Relaxed surfaces of Pd5GeSb (P4/mmm)

Miller indices refer to the conventional cell with roughly a = 4.0 Å, c = 7.1 Å. A slab's termination, or an adsorbate's site, needn't be the most stable one. Unless it was free, the lattice is the bulk crystal's, which may come from another functional.

A (112) slab (4 Ge, 20 Pd and 4 Sb atoms), relaxed in r2SCAN:
28
Lattice="5.6874 0 0 0 9.0384 0 0 0 21.2499" pbc="T T F"
Ge 2.844 0.957 7.232
Pd 1.429 3.069 7.254
Pd 4.259 3.069 7.254
Pd 0 5.5 7.339
Sb 2.844 5.493 7.345
Pd 1.463 7.922 7.518
Pd 4.224 7.922 7.518
Pd 1.431 1.162 9.285
Pd 4.256 1.162 9.285
Sb 0 3.671 9.499
Ge 0 8.174 9.484
Pd 2.844 3.619 9.644
Pd 1.428 6.106 9.713
Pd 4.259 6.106 9.713
Pd 1.415 8.483 11.537
Pd 4.272 8.483 11.537
Pd 0 1.932 11.605
Sb 2.844 1.88 11.751
Ge 2.844 6.415 11.766
Pd 1.412 4.389 11.965
Pd 4.275 4.389 11.965
Pd 1.38 6.667 13.731
Pd 4.307 6.667 13.731
Sb 0 0.058 13.905
Pd 2.844 0.051 13.911
Pd 1.415 2.482 13.996
Pd 4.272 2.482 13.996
Ge 0 4.594 14.018

A (112) slab with CO added as an adsorbate (1 C, 4 Ge, 1 O, 20 Pd and 4 Sb atoms), relaxed in r2SCAN with the first 14 atoms held:
30
Lattice="5.6874 0 0 0 9.0384 0 0 0 21.2499" pbc="T T F"
Ge 2.844 0.957 5.982
Pd 1.429 3.069 6.004
Pd 4.259 3.069 6.004
Pd 0 5.5 6.089
Sb 2.844 5.493 6.095
Pd 1.463 7.922 6.268
Pd 4.224 7.922 6.268
Pd 1.431 1.162 8.035
Pd 4.256 1.162 8.035
Sb 0 3.671 8.249
Ge 0 8.174 8.234
Pd 2.844 3.619 8.394
Pd 1.428 6.106 8.463
Pd 4.259 6.106 8.463
Pd 1.429 8.468 10.297
Pd 4.258 8.467 10.297
Sb 2.845 1.845 10.404
Pd 0 1.91 10.409
Ge 2.843 6.377 10.51
Pd 1.409 4.349 10.731
Pd 4.276 4.348 10.733
Pd 1.4 6.62 12.488
Pd 4.287 6.62 12.488
Sb 0.001 8.952 12.614
Pd 2.846 0.044 12.811
Pd 1.423 2.431 12.796
Pd 4.271 2.428 12.799
Ge 0 4.57 12.8
C 2.844 1.791 14.172
O 2.842 1.74 15.337
